Relaxed structures from a DFT study of B on Si's site next to Zn on Si's site in Si (Fd-3m)

They can include metastable forms, forms that only their symmetry keeps from distorting, and reference structures, such as a clean host or a free molecule. Many lattices were held, and may come from another functional. Learned potentials proposed many of the starting structures, and made any amorphous part.

A supercell with the defect (1 B, 214 Si and 1 Zn atoms, charge -1), relaxed in r2SCAN:
216
Lattice="16.3327 0 0 0 0 16.3327 0 -16.3327 0" pbc="T T T"
Si 0.679 -15.653 0.682
Si 6.118 -15.653 0.674
Si 11.573 -15.654 0.678
Si 3.401 -12.93 0.68
Si 8.847 -12.933 0.68
Si 14.293 -12.935 0.678
Si 0.68 -10.217 0.672
Si 6.123 -10.207 0.682
Si 11.571 -10.209 0.68
Si 3.4 -7.484 0.686
Si 8.846 -7.484 0.681
Si 14.292 -7.479 0.672
Si 0.678 -4.761 0.682
Si 6.122 -4.761 0.686
Si 11.569 -4.762 0.678
Si 3.399 -2.039 0.683
Si 8.855 -2.038 0.672
Si 14.291 -2.041 0.681
Si 4.762 -14.291 2.041
Si 10.211 -14.293 2.042
Si 15.652 -14.291 2.044
Si 2.04 -11.562 2.037
Si 7.485 -11.569 2.042
Si 12.932 -11.572 2.042
Si 15.649 -8.853 2.035
Si 4.762 -8.844 2.045
Si 10.208 -8.847 2.041
Si 2.039 -6.119 2.048
Si 7.483 -6.123 2.045
Si 12.93 -6.124 2.04
Si 4.76 -3.399 2.048
Si 10.201 -3.401 2.034
Si 15.652 -3.399 2.046
Si 2.039 -0.68 2.047
Si 7.493 -0.679 2.035
Si 12.931 -0.68 2.044
Si 8.853 -15.653 3.41
Si 14.296 -15.658 3.411
Si 3.401 -15.649 3.407
Si 0.682 -12.918 3.394
Si 6.123 -12.93 3.404
Si 11.573 -12.935 3.407
Si 3.399 -10.203 3.406
Si 8.845 -10.207 3.404
Si 14.292 -10.216 3.41
Si 0.674 -7.487 3.401
Si 6.119 -7.481 3.409
Si 11.568 -7.486 3.403
Si 3.39 -4.751 3.418
Si 8.842 -4.761 3.405
Si 14.286 -4.762 3.405
Si 0.676 -2.038 3.413
Si 6.128 -2.035 3.399
Si 11.554 -2.041 3.392
Si 12.908 -3.395 4.747
Si 2.034 -14.273 4.751
Si 7.486 -14.291 4.765
Si 12.935 -14.296 4.773
Si 4.762 -11.565 4.765
Si 10.209 -11.57 4.763
Si 15.652 -11.583 4.779
Si 2.038 -8.84 4.77
Si 7.482 -8.844 4.765
Si 12.931 -8.847 4.765
Si 4.756 -6.117 4.771
Si 10.204 -6.124 4.764
Si 15.653 -6.119 4.767
Si 2.031 -3.389 4.791
Si 7.479 -3.399 4.768
Si 4.764 -0.683 4.764
Si 10.22 -0.679 4.778
Si 15.653 -0.68 4.783
Si 0.7 -15.634 6.117
Si 6.12 -15.649 6.127
Si 3.403 -12.929 6.124
Si 8.848 -12.93 6.126
Si 0.678 -10.207 6.129
Si 6.121 -10.203 6.128
Si 11.569 -10.21 6.126
Si 3.389 -7.469 6.139
Si 8.841 -7.484 6.128
Si 14.287 -7.481 6.128
Si 6.11 -4.751 6.137
Si 11.565 -4.766 6.123
Si 0.645 -4.738 6.148
Si 14.266 -2.059 6.112
Si 3.385 -2.005 6.142
Si 8.844 -2.039 6.128
Si 11.596 -15.659 6.154
Si 14.299 -12.96 6.155
Si 4.777 -14.273 7.493
Si 10.21 -14.294 7.485
Si 15.658 -14.334 7.526
Si 2.042 -11.568 7.485
Si 7.49 -11.562 7.487
Si 12.935 -11.572 7.485
Si 10.201 -8.852 7.487
Si 4.758 -8.84 7.489
Si 15.652 -8.841 7.488
Si 2.029 -6.094 7.499
Si 7.48 -6.119 7.489
Si 12.91 -6.137 7.494
Si 4.737 -3.389 7.496
Si 10.206 -3.403 7.485
Si 15.585 -3.382 7.5
Si 7.48 -0.68 7.489
Si 12.97 -0.686 7.526
Si 2.031 -0.626 7.497
Si 8.846 -15.653 8.848
Si 3.411 -15.634 8.827
Si 0.683 -12.936 8.844
Si 6.134 -12.918 8.846
Si 11.588 -12.95 8.843
Si 3.398 -10.207 8.85
Si 8.855 -10.217 8.848
Si 14.292 -10.207 8.848
Si 11.556 -7.496 8.846
Si 8.845 -4.761 8.85
Si 14.271 -4.771 8.828
Zn 0.769 -2.13 8.758
Si 11.572 -2.045 8.844
Si 0.676 -7.475 8.851
Si 6.126 -7.487 8.853
Si 3.379 -4.738 8.882
Si 6.114 -2.038 8.851
Si 14.418 -15.783 8.967
Si 2.001 -14.334 10.202
Si 7.483 -14.291 10.208
Si 12.96 -14.321 10.204
Si 4.749 -11.583 10.208
Si 10.223 -11.583 10.209
Si 15.656 -11.571 10.204
Si 7.492 -8.853 10.211
Si 2.039 -8.841 10.208
Si 12.932 -8.843 10.207
Si 4.76 -6.119 10.207
Si 10.222 -6.109 10.208
Si 15.654 -6.103 10.206
Si 7.481 -3.399 10.208
Si 12.972 -3.36 10.203
Si 4.745 -0.68 10.207
Si 10.21 -0.683 10.204
Si 2.027 -3.382 10.275
B 15.38 -0.413 10.48
Si 0.561 -15.783 11.442
Si 14.412 -1.916 11.448
Si 6.116 -15.658 11.564
Si 11.578 -15.658 11.565
Si 3.372 -12.96 11.562
Si 8.849 -12.935 11.567
Si 14.297 -12.94 11.563
Si 0.679 -10.207 11.568
Si 6.117 -10.216 11.568
Si 11.575 -10.211 11.567
Si 3.399 -7.481 11.573
Si 8.855 -7.479 11.568
Si 14.297 -7.476 11.563
Si 0.699 -4.771 11.589
Si 6.122 -4.762 11.574
Si 11.598 -4.733 11.561
Si 3.416 -2.059 11.594
Si 8.846 -2.041 11.569
Si 4.754 -14.296 12.925
Si 10.213 -14.294 12.927
Si 15.656 -14.321 12.9
Si 2.042 -11.572 12.925
Si 7.486 -11.572 12.928
Si 12.934 -11.574 12.926
Si 4.762 -8.847 12.929
Si 10.213 -8.846 12.928
Si 15.653 -8.843 12.928
Si 7.487 -6.124 12.93
Si 12.936 -6.114 12.924
Si 10.212 -3.402 12.926
Si 15.657 -3.36 12.888
Si 2.002 -0.686 12.89
Si 7.484 -0.68 12.929
Si 12.955 -0.686 12.905
Si 2.034 -6.137 12.95
Si 4.78 -3.395 12.952
Si 3.373 -15.659 14.264
Si 8.85 -15.654 14.287
Si 14.295 -15.658 14.282
Si 0.685 -12.95 14.272
Si 6.12 -12.935 14.287
Si 11.573 -12.934 14.287
Si 3.401 -10.21 14.291
Si 8.848 -10.209 14.289
Si 14.294 -10.211 14.285
Si 0.681 -7.496 14.304
Si 6.124 -7.486 14.292
Si 11.574 -7.481 14.286
Si 3.404 -4.766 14.295
Si 8.849 -4.762 14.291
Si 14.299 -4.733 14.262
Si 0.683 -2.045 14.288
Si 6.136 -2.041 14.306
Si 11.585 -2.045 14.275
Si 2.042 -14.294 15.65
Si 7.485 -14.293 15.649
Si 12.933 -14.294 15.648
Si 15.651 -11.583 15.637
Si 12.932 -8.847 15.647
Si 15.652 -6.109 15.638
Si 12.934 -3.402 15.648
Si 4.749 -0.679 15.64
Si 10.221 -0.68 15.639
Si 15.656 -0.683 15.65
Si 4.764 -11.57 15.651
Si 10.21 -11.571 15.65
Si 2.04 -8.852 15.659
Si 7.486 -8.847 15.652
Si 4.764 -6.124 15.656
Si 10.21 -6.125 15.65
Si 2.043 -3.403 15.654
Si 7.493 -3.401 15.66
